Relaxed structures: P63mc GaN(11-20) on Pcca BiGaO3(010)

2 cells of GaN(11-20) on 1 of BiGaO3(010), with [1-100] along [100]; the film is strained by −1.8% and −4.7% in the plane and +2.3% along its normal. The learned potential PET-MAD placed the film on the substrate, for up to three pairs of terminations. DFT then relaxed up to 6 Å on each side of the interface, with the rest of the substrate held and the rest of the film rigid, and the same atoms of each slab alone.

The interface (16 Bi, 64 Ga, 48 N and 48 O atoms), relaxed in r2SCAN+rVV10:
176
Lattice="5.4134 0 0 0 9.8779 0 0 0 53.76" pbc="T T F"
Bi 4.072 3.825 7.235
Bi 4.05 8.764 7.238
O 3.365 0.683 7.928
O 2.163 4.088 7.932
O 4.756 5.623 7.925
O 0.546 9.03 7.932
O 5.036 2.805 8.883
O 3.084 7.744 8.883
Ga 1.305 3.537 9.422
Ga 1.401 8.476 9.423
Ga 3.898 1.407 9.496
Ga 4.221 6.343 9.497
O 2.5 2.376 10.256
O 0.205 7.316 10.255
O 4.879 0.551 10.799
O 0.538 4.495 10.816
O 3.241 5.491 10.803
O 2.169 9.433 10.817
Bi 1.331 1.16 12.029
Bi 4.071 3.86 12.016
Bi 1.375 6.098 12.028
Bi 4.05 8.799 12.013
O 3.219 0.504 13.21
O 2.194 4.435 13.21
O 4.901 5.443 13.21
O 0.512 9.374 13.21
O 0 2.47 13.877
O 2.707 7.408 13.877
Ga 4.06 1.39 14.595
Ga 1.353 3.549 14.595
Ga 4.06 6.329 14.595
Ga 1.353 8.488 14.595
O 2.707 2.47 15.312
O 0 7.408 15.312
O 4.901 0.504 15.979
O 0.512 4.435 15.979
O 3.219 5.443 15.979
O 2.194 9.374 15.979
Bi 1.353 1.125 17.166
Bi 4.06 3.814 17.166
Bi 1.353 6.064 17.166
Bi 4.06 8.753 17.166
O 3.219 0.504 18.353
O 2.194 4.435 18.353
O 4.901 5.443 18.353
O 0.512 9.374 18.353
O 0 2.47 19.02
O 2.707 7.408 19.02
Ga 4.06 1.39 19.738
Ga 1.353 3.549 19.738
Ga 4.06 6.329 19.738
Ga 1.353 8.488 19.738
O 2.707 2.47 20.456
O 0 7.408 20.456
O 4.901 0.504 21.122
O 0.512 4.435 21.122
O 3.219 5.443 21.122
O 2.194 9.374 21.122
Bi 4.112 8.651 22.215
Bi 3.999 3.714 22.262
Bi 1.371 6.013 22.334
Bi 1.363 1.07 22.391
O 2.238 4.46 23.475
O 0.476 9.334 23.457
O 3.094 0.021 23.697
O 5.047 5.01 23.735
O 5.133 2.348 24.029
O 2.935 7.213 24.124
Ga 1.012 3.623 24.619
Ga 1.677 8.525 24.629
Ga 3.838 1.325 24.837
O 2.212 2.151 24.763
Ga 4.247 6.219 24.947
O 0.404 7.136 25.091
O 1.746 9.197 26.327
O 0.97 4.238 26.365
O 4.446 0.898 26.526
O 3.752 5.656 26.662
Bi 1.195 1.244 26.757
Bi 1.573 6.236 26.794
N 4.089 3.046 28.536
Ga 4.182 6.14 28.517
Ga 4.175 1.199 28.562
Ga 0.4 3.717 28.58
N 4.081 8.003 28.553
N 0.568 5.562 28.699
N 0.543 0.535 28.763
Ga 0.375 8.59 28.832
N 1.412 3.082 30.144
Ga 3.264 3.612 30.138
N 3.266 0.587 30.17
N 3.29 5.526 30.15
Ga 3.261 8.553 30.172
Ga 1.458 1.181 30.271
Ga 1.468 6.073 30.279
N 1.445 7.975 30.26
Ga 4.146 1.154 31.813
N 4.115 3.063 31.816
Ga 0.54 3.612 31.815
Ga 4.151 6.088 31.803
N 4.129 8.002 31.834
N 0.568 0.596 31.869
N 0.566 5.518 31.867
Ga 0.547 8.563 31.875
N 3.276 0.59 33.447
N 1.422 3.063 33.449
Ga 3.261 3.618 33.446
N 3.28 5.53 33.443
Ga 1.444 1.156 33.475
Ga 1.445 6.08 33.472
N 1.43 7.99 33.474
Ga 3.261 8.556 33.455
N 0.564 0.588 35.081
Ga 4.141 1.145 35.082
N 4.128 3.058 35.083
Ga 0.55 3.615 35.083
N 0.564 5.527 35.081
Ga 4.141 6.084 35.082
N 4.128 7.997 35.083
Ga 0.55 8.554 35.083
N 3.271 0.588 36.71
Ga 1.434 1.145 36.71
N 1.421 3.058 36.711
Ga 3.256 3.615 36.711
N 3.271 5.527 36.71
Ga 1.434 6.084 36.71
N 1.421 7.997 36.711
Ga 3.256 8.554 36.711
N 0.564 0.588 38.338
Ga 4.141 1.145 38.338
N 4.128 3.058 38.339
Ga 0.55 3.615 38.339
N 0.564 5.527 38.338
Ga 4.141 6.084 38.338
N 4.128 7.997 38.339
Ga 0.55 8.554 38.339
N 3.271 0.588 39.966
Ga 1.434 1.145 39.966
N 1.421 3.058 39.967
Ga 3.256 3.615 39.967
N 3.271 5.527 39.966
Ga 1.434 6.084 39.966
N 1.421 7.997 39.967
Ga 3.256 8.554 39.967
N 0.564 0.588 41.594
Ga 4.141 1.145 41.595
N 4.128 3.058 41.595
Ga 0.55 3.615 41.595
N 0.564 5.527 41.594
Ga 4.141 6.084 41.595
N 4.128 7.997 41.595
Ga 0.55 8.554 41.595
N 3.279 0.597 43.227
Ga 1.442 1.154 43.2
N 1.412 3.067 43.227
Ga 3.249 3.623 43.201
N 3.279 5.536 43.227
Ga 1.442 6.093 43.2
N 1.412 8.006 43.227
Ga 3.249 8.562 43.201
N 0.568 0.59 44.84
N 4.124 3.06 44.84
N 0.568 5.529 44.84
N 4.124 7.998 44.84
Ga 4.157 1.151 44.883
Ga 0.535 3.62 44.883
Ga 4.157 6.09 44.883
Ga 0.535 8.559 44.883
Ga 1.607 1.273 46.278
Ga 3.086 3.743 46.279
Ga 1.607 6.212 46.278
Ga 3.086 8.682 46.279
N 3.319 0.602 46.518
N 1.373 3.072 46.518
N 3.319 5.541 46.518
N 1.373 8.011 46.518

The strained slab of P63mc GaN(11-20) alone (48 Ga and 48 N atoms), relaxed in r2SCAN+rVV10:
96
Lattice="5.4134 0 0 0 9.8779 0 0 0 32" pbc="T T F"
N 0.604 0.569 7.011
N 4.086 3.038 7.012
N 0.604 5.508 7.011
N 4.086 7.977 7.012
Ga 4.3 1.235 7.229
Ga 0.389 3.704 7.229
Ga 4.3 6.174 7.229
Ga 0.389 8.643 7.229
Ga 1.446 1.118 8.64
Ga 3.243 3.587 8.64
Ga 1.446 6.057 8.64
Ga 3.243 8.526 8.64
N 3.27 0.556 8.684
N 1.419 3.026 8.685
N 3.27 5.495 8.685
N 1.419 7.965 8.685
N 0.571 0.566 10.301
Ga 4.148 1.125 10.321
N 4.117 3.036 10.301
Ga 0.541 3.594 10.321
N 0.571 5.505 10.301
Ga 4.148 6.064 10.321
N 4.117 7.974 10.301
Ga 0.541 8.533 10.321
N 3.268 0.561 11.933
Ga 1.434 1.12 11.928
N 1.42 3.031 11.934
Ga 3.254 3.59 11.928
N 3.268 5.5 11.933
Ga 1.434 6.059 11.928
N 1.42 7.97 11.933
Ga 3.254 8.528 11.928
N 0.562 0.563 13.554
Ga 4.139 1.12 13.554
N 4.126 3.033 13.555
Ga 0.548 3.589 13.555
N 0.562 5.502 13.554
Ga 4.139 6.059 13.554
N 4.126 7.971 13.555
Ga 0.548 8.528 13.555
N 3.269 0.563 15.182
Ga 1.433 1.12 15.182
N 1.419 3.033 15.183
Ga 3.254 3.589 15.183
N 3.269 5.502 15.182
Ga 1.433 6.059 15.182
N 1.419 7.971 15.183
Ga 3.254 8.528 15.183
N 0.562 0.563 16.81
Ga 4.139 1.12 16.81
N 4.126 3.033 16.811
Ga 0.548 3.589 16.811
N 0.562 5.502 16.81
Ga 4.139 6.059 16.81
N 4.126 7.971 16.811
Ga 0.548 8.528 16.811
N 3.269 0.563 18.438
Ga 1.433 1.12 18.439
N 1.419 3.033 18.439
Ga 3.254 3.589 18.439
N 3.269 5.502 18.438
Ga 1.433 6.059 18.439
N 1.419 7.971 18.439
Ga 3.254 8.528 18.439
N 0.562 0.563 20.067
Ga 4.139 1.12 20.067
N 4.126 3.033 20.068
Ga 0.548 3.589 20.068
N 0.562 5.502 20.067
Ga 4.139 6.059 20.067
N 4.126 7.971 20.068
Ga 0.548 8.528 20.068
N 3.277 0.572 21.699
Ga 1.441 1.128 21.672
N 1.41 3.041 21.699
Ga 3.248 3.598 21.673
N 3.277 5.51 21.699
Ga 1.441 6.067 21.672
N 1.41 7.98 21.699
Ga 3.248 8.537 21.673
N 0.566 0.565 23.312
N 4.122 3.034 23.313
N 0.566 5.503 23.312
N 4.122 7.973 23.313
Ga 4.155 1.126 23.355
Ga 0.533 3.595 23.355
Ga 4.155 6.065 23.355
Ga 0.533 8.534 23.355
Ga 1.605 1.248 24.75
Ga 3.084 3.717 24.751
Ga 1.605 6.187 24.75
Ga 3.084 8.656 24.751
N 3.317 0.577 24.99
N 1.371 3.047 24.99
N 3.317 5.516 24.99
N 1.371 7.986 24.99
